Relaxed structures from a DFT study of interstitial Li at the prismatic stacking fault on (11-20) in GaN (P63mc)

They can include metastable forms and reference structures, such as a clean host or a free molecule. Learned potentials proposed many of the starting structures, and made any amorphous part.

A guest at one site (Ga120LiN120, charge +1), relaxed in r2SCAN:
241
Lattice="10.3685 0 0 0 11.0286 0 -2.5921 0 24.0629" pbc="T T T"
Ga -0.007 0.923 0.738
N 3.221 0.936 0.731
Ga 5.173 0.902 0.748
N 8.409 0.917 0.736
N 0.599 4.594 0.736
N 5.793 4.603 0.718
Ga 7.764 4.595 0.737
Ga -0.027 6.439 0.739
N 3.236 6.42 0.701
N 8.389 6.438 0.735
N 0.629 10.113 0.73
Ga 2.579 10.127 0.739
N 5.812 10.098 0.735
Ga 7.768 10.109 0.739
Ga 2.522 4.56 0.8
Ga 5.244 6.482 0.819
N 0.628 1.84 2.326
Ga 2.579 1.83 2.341
N 5.811 1.84 2.322
Ga 7.766 1.836 2.331
Ga -0.027 3.671 2.343
N 3.218 3.669 2.344
Ga 5.172 3.676 2.332
N 8.393 3.679 2.325
N 0.634 7.351 2.318
Ga 2.586 7.352 2.322
Ga 7.792 7.364 2.348
Ga -0.002 9.196 2.329
N 3.223 9.19 2.317
Ga 5.175 9.209 2.344
N 8.414 9.198 2.327
N 5.835 7.377 2.372
Ga -0.008 0.918 3.925
N 3.225 0.917 3.919
Ga 5.178 0.924 3.928
N 8.408 0.924 3.917
N 0.63 4.594 3.917
Ga 2.581 4.597 3.939
N 5.813 4.597 3.914
Ga 7.767 4.599 3.927
Ga -0.002 6.433 3.925
N 3.224 6.435 3.908
Ga 5.176 6.431 3.948
N 8.415 6.435 3.923
N 0.634 10.109 3.916
Ga 2.585 10.108 3.924
N 5.819 10.117 3.923
Ga 7.773 10.116 3.926
N 0.634 1.836 5.509
Ga 2.586 1.84 5.517
N 5.819 1.839 5.511
Ga 7.772 1.844 5.516
Ga -0.007 3.673 5.518
N 3.227 3.679 5.514
Ga 5.18 3.674 5.518
N 8.409 3.682 5.51
N 0.636 7.351 5.508
Ga 2.588 7.358 5.514
N 5.821 7.353 5.519
Ga 7.775 7.359 5.52
Ga -0.004 9.189 5.514
N 3.229 9.193 5.508
Ga 5.181 9.192 5.519
N 8.412 9.196 5.51
Ga -0.006 0.908 7.1
N 3.228 0.928 7.1
Ga 5.179 0.91 7.101
N 8.412 0.929 7.1
N 0.636 4.589 7.1
Ga 2.586 4.609 7.104
N 5.82 4.59 7.1
Ga 7.771 4.61 7.101
Ga -0.005 6.423 7.1
N 3.228 6.442 7.097
Ga 5.178 6.424 7.107
N 8.414 6.443 7.102
N 0.636 10.103 7.099
Ga 2.587 10.123 7.1
N 5.821 10.105 7.102
Ga 7.771 10.124 7.101
N 0.648 1.835 8.681
N 5.832 1.836 8.682
Ga 2.591 1.858 8.699
Ga 7.776 1.859 8.7
Ga -0.001 3.658 8.7
N 3.24 3.682 8.682
Ga 5.184 3.659 8.7
N 8.424 3.683 8.682
N 0.648 7.35 8.681
Ga 2.592 7.373 8.698
N 5.833 7.351 8.685
Ga 7.777 7.374 8.701
Ga 0 9.173 8.699
N 3.241 9.197 8.68
Ga 5.184 9.174 8.701
N 8.425 9.197 8.682
Ga 0.007 0.935 10.245
Ga 5.191 0.936 10.246
N 3.25 0.977 10.248
N 8.434 0.977 10.249
N 0.658 4.542 10.248
N 5.842 4.542 10.248
Ga 2.599 4.582 10.245
Ga 7.783 4.583 10.245
Ga 0.007 6.45 10.245
N 3.25 6.491 10.246
Ga 5.191 6.45 10.247
N 8.435 6.491 10.249
N 0.658 10.055 10.248
Ga 2.599 10.097 10.244
N 5.842 10.056 10.249
Ga 7.784 10.097 10.245
Ga 2.599 0.935 12.095
Ga 7.783 0.935 12.096
N 0.658 0.976 12.093
N 5.842 0.977 12.093
N 3.25 4.542 12.093
N 8.434 4.541 12.093
Ga 0.007 4.582 12.095
Ga 5.191 4.582 12.096
Ga 7.784 6.449 12.097
N 0.658 6.49 12.094
Ga 2.599 6.45 12.094
N 5.843 6.49 12.093
Ga 0.007 10.096 12.096
N 3.25 10.056 12.092
Ga 5.192 10.097 12.096
N 8.434 10.055 12.093
Ga -0.001 1.858 13.641
Ga 5.184 1.859 13.642
Ga 2.592 3.659 13.641
Ga 7.776 3.658 13.641
Ga 0 7.373 13.642
Ga 5.184 7.374 13.64
Ga 2.592 9.174 13.64
Ga 7.776 9.173 13.642
N 3.24 1.836 13.659
N 8.424 1.835 13.66
N 0.648 3.682 13.658
N 5.832 3.682 13.66
N 8.425 7.349 13.66
N 3.241 7.351 13.656
N 0.648 9.196 13.66
N 5.833 9.197 13.66
N 0.636 0.927 15.241
Ga 2.586 0.909 15.239
N 5.82 0.929 15.241
Ga 7.77 0.908 15.241
Ga -0.007 4.608 15.237
N 3.228 4.59 15.24
Ga 5.179 4.609 15.24
N 8.412 4.589 15.241
N 0.636 6.442 15.243
Ga 2.586 6.423 15.234
N 5.821 6.443 15.239
Ga 7.771 6.423 15.241
Ga -0.006 10.122 15.241
N 3.229 10.105 15.239
Ga 5.179 10.124 15.24
N 8.413 10.103 15.242
Ga -0.006 1.84 16.824
N 3.226 1.839 16.83
Ga 5.18 1.844 16.825
N 8.41 1.836 16.832
N 0.634 3.679 16.826
Ga 2.587 3.674 16.823
N 5.817 3.682 16.831
Ga 7.77 3.673 16.823
Ga -0.004 7.358 16.827
N 3.229 7.353 16.821
Ga 5.183 7.359 16.821
N 8.413 7.351 16.832
N 0.637 9.193 16.832
Ga 2.589 9.191 16.822
N 5.82 9.196 16.831
Ga 7.773 9.189 16.827
N 0.633 0.917 18.422
Ga 2.586 0.924 18.413
N 5.816 0.924 18.424
Ga 7.768 0.917 18.416
N -1.963 4.594 18.424
Ga -0.012 4.597 18.402
N 3.221 4.596 18.427
Ga 5.175 4.599 18.414
N 0.632 6.435 18.433
Ga 2.584 6.431 18.393
N 5.823 6.435 18.418
Ga 7.775 6.433 18.416
N -1.958 10.109 18.425
Ga -0.007 10.108 18.416
N 3.227 10.117 18.418
Ga 5.181 10.116 18.415
N -1.965 1.84 20.015
Ga -0.014 1.83 20
N 3.219 1.84 20.019
Ga 5.173 1.836 20.01
N 0.626 3.669 19.996
Ga 2.58 3.676 20.008
N 5.801 3.678 20.016
Ga 7.749 3.671 19.998
N -1.958 7.351 20.023
Ga -0.006 7.352 20.019
N 3.243 7.377 19.969
Ga 5.199 7.364 19.993
N 0.63 9.19 20.024
Ga 2.582 9.209 19.997
N 5.822 9.198 20.014
Ga 7.774 9.196 20.012
Ga -0.07 4.56 21.541
Ga 2.653 6.482 21.522
N 0.629 0.936 21.61
Ga 2.581 0.902 21.593
N 5.817 0.917 21.605
Ga 7.77 0.923 21.603
N -1.993 4.594 21.604
N 3.202 4.603 21.622
Ga 5.172 4.595 21.604
N 0.645 6.42 21.64
N 5.797 6.438 21.606
Ga 7.75 6.439 21.602
N -1.963 10.113 21.611
Ga -0.014 10.128 21.602
N 3.22 10.098 21.606
Ga 5.175 10.109 21.602
N -1.961 1.847 23.202
N 3.24 1.785 23.202
Ga 5.196 1.818 23.202
Ga -0.009 1.851 23.202
Ga 2.652 3.581 23.202
N 0.644 3.714 23.202
N 5.796 3.674 23.202
Ga 7.749 3.674 23.202
Li 1.372 5.518 23.202
N 3.201 7.335 23.202
N -1.993 7.361 23.202
Ga -0.07 7.432 23.202
Ga 5.171 7.356 23.202
N 0.626 9.219 23.202
Ga 2.58 9.192 23.202
N 5.8 9.193 23.202
Ga 7.749 9.209 23.202

A guest at one site (Ga120LiN120, charge +1), relaxed in r2SCAN:
241
Lattice="10.3685 0 0 0 11.0286 0 -2.5921 0 24.0629" pbc="T T T"
Ga 5.249 0.966 0.643
Ga -0.022 0.923 0.723
N 8.394 0.922 0.727
N 0.633 4.597 0.732
Ga 2.583 4.611 0.723
N 5.817 4.582 0.727
Ga 7.772 4.593 0.723
Ga -0.002 6.436 0.724
N 3.226 6.448 0.731
Ga 5.178 6.415 0.714
N 8.414 6.43 0.726
N 0.604 10.106 0.725
Ga 2.526 10.073 0.662
N 5.798 10.115 0.743
Ga 7.768 10.107 0.725
N 3.241 0.904 0.761
Li 3.969 0.002 2.323
N 0.604 1.844 2.323
N 5.798 1.819 2.323
Ga 7.769 1.84 2.323
Ga 2.527 1.916 2.323
Ga -0.023 3.693 2.323
N 3.222 3.703 2.323
Ga 5.176 3.676 2.323
N 8.397 3.677 2.323
N 5.837 7.297 2.323
Ga 7.793 7.331 2.323
N 0.636 7.359 2.323
Ga 2.588 7.363 2.323
Ga 5.249 9.093 2.323
Ga -0.023 9.186 2.323
N 3.24 9.227 2.323
N 8.393 9.187 2.323
Ga -0.022 0.922 3.923
N 3.241 0.905 3.885
N 8.393 0.923 3.92
N 0.633 4.596 3.914
Ga 2.583 4.612 3.923
N 5.817 4.581 3.919
Ga 7.772 4.594 3.923
Ga -0.002 6.435 3.922
N 3.226 6.449 3.915
Ga 5.178 6.414 3.932
N 8.414 6.431 3.92
N 0.604 10.105 3.921
N 5.798 10.114 3.903
Ga 7.768 10.108 3.921
Ga 5.249 0.965 4.003
Ga 2.527 10.074 3.984
N 0.639 1.832 5.503
Ga 2.591 1.838 5.507
Ga 7.796 1.85 5.533
Ga 0.003 3.677 5.514
N 3.227 3.676 5.503
Ga 5.18 3.691 5.528
N 8.419 3.684 5.512
N 0.633 7.35 5.512
Ga 2.584 7.345 5.525
N 5.816 7.349 5.507
Ga 7.771 7.351 5.515
Ga -0.022 9.18 5.527
N 3.223 9.184 5.53
Ga 5.177 9.186 5.517
N 8.398 9.194 5.511
N 5.84 1.858 5.557
Ga 0.001 0.906 7.105
N 3.229 0.926 7.092
Ga 5.178 0.905 7.128
N 8.42 0.925 7.107
N 0.639 4.586 7.1
Ga 2.588 4.602 7.105
N 5.824 4.594 7.107
Ga 7.775 4.61 7.106
Ga -0.006 6.419 7.105
N 3.23 6.436 7.103
Ga 5.18 6.426 7.108
N 8.413 6.443 7.101
N 0.634 10.099 7.102
Ga 2.583 10.12 7.119
N 5.818 10.102 7.099
Ga 7.77 10.122 7.107
N 0.652 1.833 8.682
N 5.837 1.836 8.693
Ga 2.594 1.858 8.703
Ga 7.781 1.858 8.709
Ga 0.003 3.657 8.704
N 3.244 3.679 8.682
Ga 5.188 3.66 8.708
N 8.428 3.682 8.684
N 0.649 7.347 8.683
Ga 2.592 7.368 8.706
N 5.835 7.35 8.685
Ga 7.778 7.372 8.705
Ga -0.001 9.17 8.707
N 3.242 9.193 8.688
Ga 5.186 9.171 8.708
N 8.425 9.196 8.683
N 3.253 0.973 10.247
N 0.662 4.539 10.249
Ga 0.012 0.934 10.251
Ga 5.194 0.935 10.258
N 8.439 0.975 10.252
N 5.847 4.541 10.252
Ga 2.603 4.58 10.251
Ga 7.788 4.581 10.252
Ga 0.01 6.447 10.251
Ga 5.195 6.449 10.252
N 3.254 6.488 10.25
N 8.438 6.49 10.25
N 0.661 10.054 10.25
Ga 2.602 10.093 10.255
N 5.846 10.056 10.25
Ga 7.787 10.095 10.252
Ga 2.604 0.934 12.101
Ga 7.789 0.933 12.104
N 0.663 0.975 12.095
N 5.847 0.974 12.098
N 3.255 4.539 12.094
N 8.439 4.539 12.095
Ga 0.012 4.58 12.102
Ga 5.196 4.581 12.103
Ga 2.604 6.447 12.102
Ga 7.788 6.448 12.102
N 0.662 6.489 12.095
N 5.847 6.49 12.096
Ga 0.011 10.095 12.102
N 3.255 10.054 12.096
Ga 5.197 10.094 12.103
N 8.438 10.053 12.096
Ga 0.006 1.857 13.648
Ga 5.19 1.858 13.649
Ga 2.598 3.658 13.647
Ga 7.782 3.658 13.648
Ga 0.005 7.371 13.647
Ga 5.19 7.371 13.648
Ga 2.597 9.171 13.648
Ga 7.782 9.171 13.648
N 3.246 1.834 13.66
N 8.431 1.834 13.663
N 0.654 3.68 13.662
N 5.839 3.681 13.662
N 3.246 7.348 13.661
N 8.43 7.348 13.662
N 0.654 9.195 13.661
N 5.838 9.194 13.663
N 0.643 0.927 15.243
Ga 2.593 0.907 15.244
N 5.828 0.927 15.243
Ga 7.778 0.907 15.247
Ga 0.001 4.607 15.247
N 3.235 4.588 15.242
Ga 5.186 4.608 15.247
N 8.42 4.588 15.243
N 0.643 6.441 15.242
Ga 2.593 6.422 15.246
N 5.827 6.441 15.243
Ga 7.778 6.421 15.247
Ga 0.001 10.121 15.246
N 3.235 10.102 15.242
Ga 5.185 10.122 15.247
N 8.419 10.102 15.243
Ga 0.003 1.842 16.831
N 3.235 1.836 16.829
Ga 5.188 1.842 16.829
N 8.419 1.835 16.834
N 0.643 3.679 16.833
Ga 2.596 3.674 16.829
N 5.827 3.679 16.833
Ga 7.78 3.673 16.831
N 8.419 7.349 16.833
Ga 0.003 7.355 16.83
N 3.235 7.35 16.832
Ga 5.188 7.356 16.831
N 0.643 9.193 16.831
Ga 2.596 9.187 16.83
N 5.827 9.193 16.833
Ga 7.779 9.187 16.83
N 0.641 0.919 18.428
Ga 2.594 0.918 18.413
N 5.827 0.92 18.424
Ga 7.779 0.917 18.42
N -1.95 4.594 18.427
Ga 0.002 4.596 18.421
N 3.234 4.596 18.423
Ga 5.187 4.598 18.42
N 0.641 6.433 18.425
Ga 2.594 6.432 18.419
N 5.825 6.435 18.426
Ga 7.778 6.431 18.42
N -1.951 10.108 18.425
Ga 0.001 10.111 18.417
N 3.233 10.11 18.425
Ga 5.186 10.112 18.419
N -1.951 1.838 20.018
Ga 0 1.84 20.011
N 3.234 1.84 20.007
Ga 5.188 1.84 20.006
N 0.642 3.675 20.017
Ga 2.594 3.678 20.006
N 5.825 3.677 20.016
Ga 7.777 3.675 20.011
N -1.954 7.352 20.017
Ga -0.001 7.35 20.008
N 3.231 7.355 20.015
Ga 5.185 7.354 20.01
N 0.639 9.189 20.012
Ga 2.592 9.189 20.007
N 5.822 9.191 20.017
Ga 7.774 9.188 20.008
N 0.637 0.918 21.617
Ga 2.589 0.916 21.576
N 5.828 0.917 21.602
Ga 7.78 0.918 21.6
N -1.953 4.594 21.609
Ga -0.002 4.591 21.6
N 3.232 4.602 21.602
Ga 5.186 4.599 21.599
N 0.638 6.428 21.606
Ga 2.591 6.437 21.597
N 5.821 6.436 21.608
Ga 7.773 6.431 21.6
N -1.958 10.108 21.608
Ga -0.007 10.109 21.586
N 3.226 10.11 21.611
Ga 5.18 10.111 21.598
N -1.953 1.835 23.207
Ga -0.001 1.836 23.203
Ga 5.204 1.848 23.177
N 3.247 1.861 23.153
N 0.635 3.674 23.208
Ga 2.587 3.694 23.181
N 5.827 3.681 23.198
Ga 7.779 3.68 23.196
Ga -0.009 7.342 23.184
Ga 5.178 7.348 23.194
N -1.96 7.353 23.199
N 3.224 7.352 23.203
N 0.63 9.181 23.181
Ga 2.584 9.188 23.192
N 5.806 9.191 23.2
Ga 7.754 9.183 23.182

A guest at one site (Ga120LiN120, charge +1), relaxed in r2SCAN:
241
Lattice="10.3685 0 0 0 11.0286 0 -2.5921 0 24.0629" pbc="T T T"
Ga -0.067 0.842 0.732
N 3.204 0.938 0.732
Ga 5.175 0.918 0.732
N 8.379 0.913 0.732
Li 1.375 2.756 0.732
N 0.647 4.56 0.732
N 5.799 4.6 0.732
Ga 7.752 4.601 0.732
Ga 2.655 4.693 0.732
Ga -0.006 6.423 0.732
N 8.411 6.428 0.732
N 3.243 6.49 0.732
Ga 5.2 6.456 0.732
N 0.629 10.084 0.732
Ga 2.583 10.111 0.732
N 5.803 10.109 0.732
Ga 7.752 10.093 0.732
N 5.8 1.836 2.328
Ga 7.753 1.835 2.332
N 0.648 1.854 2.294
N 3.204 3.672 2.312
Ga 5.175 3.679 2.329
N 8.379 3.68 2.33
N 0.633 7.338 2.324
Ga 2.585 7.372 2.341
N 5.821 7.357 2.329
Ga 7.773 7.351 2.33
Ga -0.01 9.175 2.332
N 3.223 9.205 2.328
Ga 5.179 9.193 2.332
N 8.408 9.19 2.323
Ga 2.656 1.792 2.411
Ga -0.067 3.714 2.393
Ga -0.003 0.921 3.915
Ga 5.202 0.909 3.941
N 8.414 0.925 3.91
N 0.629 4.604 3.937
Ga 2.583 4.599 3.925
N 5.804 4.595 3.918
Ga 7.752 4.604 3.935
Ga -0.01 6.443 3.933
N 3.223 6.435 3.914
Ga 5.177 6.437 3.923
N 8.407 6.435 3.919
N 0.634 10.112 3.91
Ga 2.586 10.094 3.937
N 5.825 10.104 3.92
Ga 7.777 10.108 3.922
N 3.246 0.898 3.964
N 0.635 1.837 5.502
Ga 2.587 1.845 5.541
N 5.826 1.838 5.517
Ga 7.778 1.843 5.518
Ga -0.008 3.675 5.532
N 3.224 3.679 5.509
Ga 5.179 3.673 5.52
N 8.409 3.682 5.511
N 5.819 7.348 5.511
N 0.636 7.356 5.513
Ga 2.589 7.352 5.521
Ga 7.772 7.358 5.518
Ga -0.003 9.193 5.518
N 3.23 9.187 5.517
Ga 5.185 9.185 5.519
N 8.414 9.196 5.51
Ga -0.004 0.907 7.102
N 3.232 0.926 7.111
Ga 5.183 0.907 7.108
N 8.416 0.928 7.1
N 0.638 4.59 7.106
Ga 2.588 4.609 7.106
N 5.82 4.588 7.102
Ga 7.77 4.609 7.106
Ga -0.006 6.425 7.105
N 3.23 6.44 7.103
Ga 5.18 6.422 7.104
N 8.413 6.443 7.101
N 0.64 10.104 7.1
Ga 2.59 10.12 7.107
N 5.823 10.102 7.102
Ga 7.773 10.123 7.103
N 0.65 1.835 8.68
N 5.836 1.835 8.685
Ga 2.594 1.858 8.71
Ga 7.779 1.858 8.703
Ga 0.001 3.658 8.706
N 3.242 3.681 8.683
Ga 5.186 3.658 8.704
N 8.426 3.682 8.683
N 0.65 7.35 8.683
N 5.835 7.348 8.683
Ga 2.594 7.372 8.704
Ga 7.778 7.373 8.703
Ga 0.002 9.173 8.702
N 3.243 9.195 8.685
Ga 5.187 9.172 8.704
N 8.427 9.197 8.682
Ga 0.01 0.934 10.247
N 8.438 0.976 10.249
Ga 2.602 4.582 10.25
Ga 7.786 4.582 10.249
Ga 0.01 6.45 10.249
Ga 5.194 6.449 10.249
N 8.437 6.49 10.25
N 0.661 10.055 10.249
Ga 7.787 10.096 10.249
Ga 5.195 0.935 10.251
N 3.254 0.975 10.253
N 0.661 4.541 10.251
N 5.845 4.541 10.25
N 3.253 6.489 10.25
Ga 2.603 10.095 10.25
N 5.846 10.055 10.25
Ga 2.603 0.934 12.101
Ga 7.788 0.934 12.1
N 0.661 0.976 12.093
N 5.846 0.975 12.096
N 3.253 4.54 12.095
N 8.438 4.541 12.094
Ga 0.011 4.582 12.1
Ga 5.195 4.582 12.1
Ga 2.603 6.449 12.1
Ga 7.787 6.45 12.099
N 0.661 6.49 12.095
N 5.845 6.49 12.095
Ga 0.011 10.096 12.099
N 3.254 10.054 12.096
Ga 5.195 10.095 12.1
N 8.438 10.055 12.094
Ga 0.003 1.858 13.643
Ga 5.188 1.858 13.646
Ga 2.596 3.658 13.645
Ga 7.78 3.658 13.644
Ga 0.004 7.372 13.645
Ga 5.188 7.372 13.645
Ga 2.596 9.172 13.646
Ga 7.78 9.173 13.645
N 3.245 1.835 13.661
N 8.429 1.835 13.662
N 0.652 3.681 13.661
N 5.836 3.682 13.661
N 3.244 7.348 13.662
N 8.429 7.349 13.661
N 0.652 9.196 13.66
N 5.837 9.196 13.662
N 0.641 0.927 15.239
Ga 2.592 0.907 15.243
N 5.825 0.928 15.243
Ga 7.775 0.908 15.245
Ga -0.001 4.608 15.243
N 3.233 4.588 15.242
Ga 5.183 4.609 15.244
N 8.417 4.589 15.241
N 0.641 6.442 15.242
Ga 2.591 6.422 15.244
N 5.825 6.442 15.243
Ga 7.775 6.423 15.244
Ga -0.001 10.122 15.243
N 3.233 10.102 15.243
Ga 5.183 10.122 15.245
N 8.417 10.103 15.243
Ga 0 1.842 16.821
N 3.233 1.836 16.831
Ga 5.186 1.842 16.829
N 8.416 1.837 16.835
N 0.64 3.679 16.832
Ga 2.593 3.673 16.827
N 5.824 3.68 16.833
Ga 7.776 3.674 16.825
N 3.232 7.35 16.833
Ga 0 7.356 16.827
Ga 5.185 7.357 16.829
N 8.416 7.352 16.832
N 0.64 9.193 16.83
Ga 2.593 9.187 16.828
N 5.824 9.195 16.834
Ga 7.777 9.189 16.829
N 0.64 0.919 18.415
Ga 2.594 0.917 18.414
N 5.824 0.921 18.427
Ga 7.775 0.917 18.42
N -1.954 4.597 18.42
Ga -0.002 4.598 18.416
N 3.228 4.594 18.425
Ga 5.181 4.599 18.416
N 0.638 6.433 18.424
Ga 2.591 6.432 18.419
N 5.821 6.436 18.426
Ga 7.773 6.435 18.417
N -1.952 10.111 18.426
Ga 0 10.109 18.415
N 3.231 10.109 18.425
Ga 5.184 10.112 18.42
N -1.957 1.84 20.025
Ga -0.005 1.842 19.985
N 3.234 1.84 20.011
Ga 5.186 1.84 20.009
N 0.632 3.677 20.019
Ga 2.586 3.676 20.007
N 5.817 3.679 20.017
Ga 7.768 3.678 19.995
Ga -0.003 7.349 20.006
N -1.956 7.358 20.014
N 3.227 7.351 20.017
Ga 5.18 7.356 20.009
N 0.638 9.184 20.01
Ga 2.592 9.188 20.008
N 5.822 9.193 20.018
Ga 7.773 9.195 20.009
N 0.654 0.897 21.562
Ga 2.61 0.91 21.586
N 5.822 0.923 21.616
Ga 7.774 0.922 21.611
N -1.963 4.605 21.589
Ga -0.009 4.598 21.601
N 3.212 4.596 21.609
Ga 5.16 4.603 21.591
N 0.63 6.434 21.612
Ga 2.585 6.438 21.603
N 5.815 6.434 21.607
Ga 7.766 6.444 21.593
N -1.958 10.113 21.617
Ga -0.006 10.093 21.59
N 3.233 10.105 21.607
Ga 5.185 10.107 21.604
Ga 0.063 1.792 23.115
Ga 7.709 3.714 23.133
N 3.208 1.836 23.198
Ga 5.161 1.835 23.194
N -1.945 1.854 23.232
N 0.612 3.671 23.215
Ga 2.583 3.679 23.197
N 5.787 3.68 23.197
N -1.959 7.339 23.203
Ga -0.008 7.371 23.186
N 3.229 7.357 23.198
Ga 5.181 7.351 23.196
N 0.631 9.205 23.199
Ga 2.586 9.194 23.195
N 5.816 9.189 23.204
Ga 7.766 9.175 23.194

A guest at one site (Ga120LiN120, charge +1), relaxed in r2SCAN:
241
Lattice="10.3685 0 0 0 11.0286 0 -2.5921 0 24.0629" pbc="T T T"
Ga 0.001 0.921 0.724
N 3.233 0.92 0.732
Ga 5.186 0.92 0.726
N 8.417 0.921 0.732
N 0.641 4.599 0.732
Ga 2.594 4.597 0.726
N 5.825 4.597 0.732
Ga 7.778 4.599 0.727
Ga 0.002 6.436 0.727
N 3.234 6.434 0.729
Ga 5.187 6.434 0.726
N 8.418 6.436 0.733
N 0.641 10.113 0.735
Ga 2.594 10.112 0.72
N 5.826 10.112 0.73
Ga 7.779 10.113 0.728
N 0.639 1.842 2.32
Ga 2.592 1.841 2.314
N 5.822 1.839 2.324
Ga 7.774 1.842 2.315
Ga -0.001 3.68 2.315
N 3.231 3.676 2.322
Ga 5.184 3.677 2.316
N 8.415 3.679 2.324
N 0.642 7.356 2.325
Ga 2.594 7.352 2.312
N 5.825 7.354 2.323
Ga 7.778 7.356 2.318
Ga 0.001 9.191 2.32
N 3.234 9.19 2.314
Ga 5.188 9.191 2.313
N 8.418 9.193 2.326
Ga -0.006 0.921 3.895
N 3.226 0.921 3.918
Ga 5.18 0.919 3.905
N 8.411 0.925 3.916
N 0.638 4.602 3.913
Ga 2.591 4.594 3.903
N 5.821 4.594 3.915
Ga 7.774 4.601 3.907
Ga -0.001 6.44 3.908
N 3.232 6.429 3.908
Ga 5.186 6.431 3.905
N 8.416 6.438 3.916
N 0.637 10.112 3.926
Ga 2.589 10.115 3.884
N 5.828 10.112 3.909
Ga 7.78 10.114 3.908
N 0.63 1.846 5.492
Ga 2.585 1.843 5.501
N 5.806 1.836 5.509
Ga 7.755 1.85 5.49
Ga -0.009 3.686 5.491
N 3.225 3.679 5.51
Ga 5.179 3.678 5.5
N 8.409 3.681 5.507
Ga 2.589 7.339 5.487
N 5.828 7.346 5.506
N 0.637 7.356 5.516
Ga 7.78 7.355 5.503
Ga 0.001 9.194 5.515
N 3.248 9.171 5.463
Ga 5.205 9.18 5.485
N 8.417 9.2 5.517
Ga -0.067 0.945 7.031
Ga 2.654 10.076 7.009
N 3.204 0.923 7.115
Ga 5.172 0.912 7.091
N 8.38 0.933 7.097
N 0.635 4.578 7.099
Ga 2.584 4.622 7.078
N 5.822 4.592 7.095
Ga 7.772 4.608 7.089
Ga -0.011 6.412 7.088
Ga 5.18 6.425 7.088
N 8.411 6.443 7.102
N 3.227 6.451 7.093
N 0.652 10.122 7.135
N 5.803 10.102 7.097
Ga 7.754 10.119 7.091
Li 1.389 0.004 8.705
N 0.658 1.803 8.69
N 5.807 1.838 8.685
Ga 2.657 1.949 8.707
Ga 7.75 1.867 8.695
Ga -0.002 3.655 8.692
N 3.255 3.737 8.686
Ga 5.202 3.682 8.697
N 8.423 3.679 8.682
N 0.642 7.323 8.686
N 5.819 7.347 8.683
Ga 2.586 7.364 8.69
Ga 7.759 7.357 8.699
Ga -0.055 9.105 8.715
N 3.221 9.203 8.68
Ga 5.182 9.17 8.695
N 8.396 9.194 8.688
N 3.219 0.942 10.233
N 0.672 10.071 10.227
Ga 5.176 0.929 10.25
Ga -0.064 1.023 10.326
N 8.395 0.993 10.259
N 0.654 4.519 10.254
N 5.843 4.547 10.255
Ga 2.594 4.607 10.262
Ga 7.784 4.58 10.253
Ga -0.002 6.428 10.255
N 3.242 6.513 10.259
Ga 5.187 6.454 10.256
N 8.429 6.49 10.251
Ga 2.662 9.992 10.345
N 5.823 10.053 10.255
Ga 7.765 10.096 10.257
Ga 2.593 0.945 12.1
Ga 7.76 0.937 12.121
N 0.648 0.981 12.112
N 5.823 0.979 12.098
N 3.248 4.546 12.099
N 8.431 4.538 12.098
Ga 0.003 4.578 12.114
Ga 5.191 4.586 12.109
Ga 7.78 6.448 12.107
N 0.654 6.486 12.095
Ga 2.596 6.453 12.117
N 5.838 6.496 12.099
Ga 0.003 10.099 12.098
N 3.264 10.06 12.141
Ga 5.21 10.1 12.125
N 8.43 10.058 12.093
N 3.233 1.836 13.66
N 8.419 1.836 13.668
Ga -0.007 1.863 13.676
Ga 5.177 1.863 13.661
N 0.647 3.681 13.669
Ga 2.591 3.663 13.657
N 5.829 3.683 13.665
Ga 7.773 3.662 13.658
N 8.425 7.348 13.663
Ga -0.001 7.369 13.653
N 3.241 7.351 13.672
Ga 5.187 7.372 13.66
N 0.646 9.199 13.654
Ga 2.589 9.167 13.685
N 5.84 9.195 13.674
Ga 7.783 9.171 13.659
N 5.82 0.93 15.247
N 3.23 4.588 15.247
N 8.414 4.59 15.247
N 0.639 6.445 15.245
N 5.823 6.443 15.248
N 8.415 10.104 15.246
N 0.638 0.927 15.251
Ga 2.588 0.911 15.259
Ga 7.77 0.909 15.262
Ga -0.004 4.611 15.26
Ga 5.181 4.61 15.259
Ga 2.589 6.421 15.263
Ga 7.774 6.424 15.258
Ga -0.005 10.123 15.257
N 3.231 10.106 15.256
Ga 5.183 10.124 15.264
Ga 0 1.844 16.847
N 3.232 1.838 16.837
Ga 5.185 1.845 16.845
N 8.416 1.838 16.838
N 0.639 3.681 16.838
Ga 2.593 3.675 16.844
N 5.824 3.681 16.838
Ga 7.777 3.676 16.843
Ga 0.001 7.357 16.842
N 3.233 7.352 16.84
Ga 5.186 7.357 16.845
N 8.417 7.352 16.837
N 0.64 9.195 16.835
N 5.825 9.195 16.84
Ga 7.778 9.189 16.844
Ga 2.593 9.189 16.85
N 0.641 0.922 18.431
Ga 2.594 0.92 18.434
N 5.825 0.922 18.43
Ga 7.778 0.92 18.434
N -1.951 4.596 18.43
Ga 0.002 4.599 18.434
N 3.233 4.596 18.43
Ga 5.186 4.599 18.434
N 0.641 6.436 18.429
Ga 2.594 6.433 18.435
N 5.826 6.436 18.431
Ga 7.778 6.434 18.433
N -1.951 10.111 18.43
Ga 0.002 10.113 18.432
N 3.234 10.111 18.433
Ga 5.187 10.113 18.436
N -1.95 1.84 20.021
Ga 0.003 1.841 20.023
N 3.234 1.84 20.021
Ga 5.187 1.841 20.023
N 0.642 3.678 20.021
Ga 2.595 3.678 20.023
N 5.826 3.678 20.021
Ga 7.779 3.678 20.022
N -1.95 7.355 20.021
Ga 0.003 7.355 20.021
N 3.234 7.354 20.022
Ga 5.187 7.355 20.023
N 0.642 9.192 20.019
Ga 2.595 9.192 20.024
N 5.827 9.193 20.023
Ga 7.779 9.192 20.023
N 0.642 0.921 21.612
Ga 2.595 0.92 21.611
N 5.826 0.921 21.613
Ga 7.779 0.921 21.611
N -1.95 4.598 21.612
Ga 0.003 4.598 21.611
N 3.234 4.597 21.613
Ga 5.187 4.598 21.612
N 0.642 6.435 21.611
Ga 2.595 6.434 21.612
N 5.827 6.435 21.613
Ga 7.779 6.435 21.612
N -1.95 10.112 21.613
Ga 0.003 10.112 21.609
N 3.235 10.112 21.613
Ga 5.187 10.112 21.612
N -1.95 1.841 23.203
Ga 0.003 1.841 23.2
N 3.234 1.84 23.204
Ga 5.186 1.841 23.2
N 0.642 3.677 23.203
Ga 2.595 3.678 23.2
N 5.826 3.678 23.204
Ga 7.779 3.678 23.2
N -1.95 7.355 23.204
Ga 0.003 7.354 23.199
N 3.234 7.355 23.204
Ga 5.187 7.355 23.201
N 0.642 9.191 23.2
Ga 2.595 9.192 23.2
N 5.827 9.193 23.205
Ga 7.779 9.192 23.202
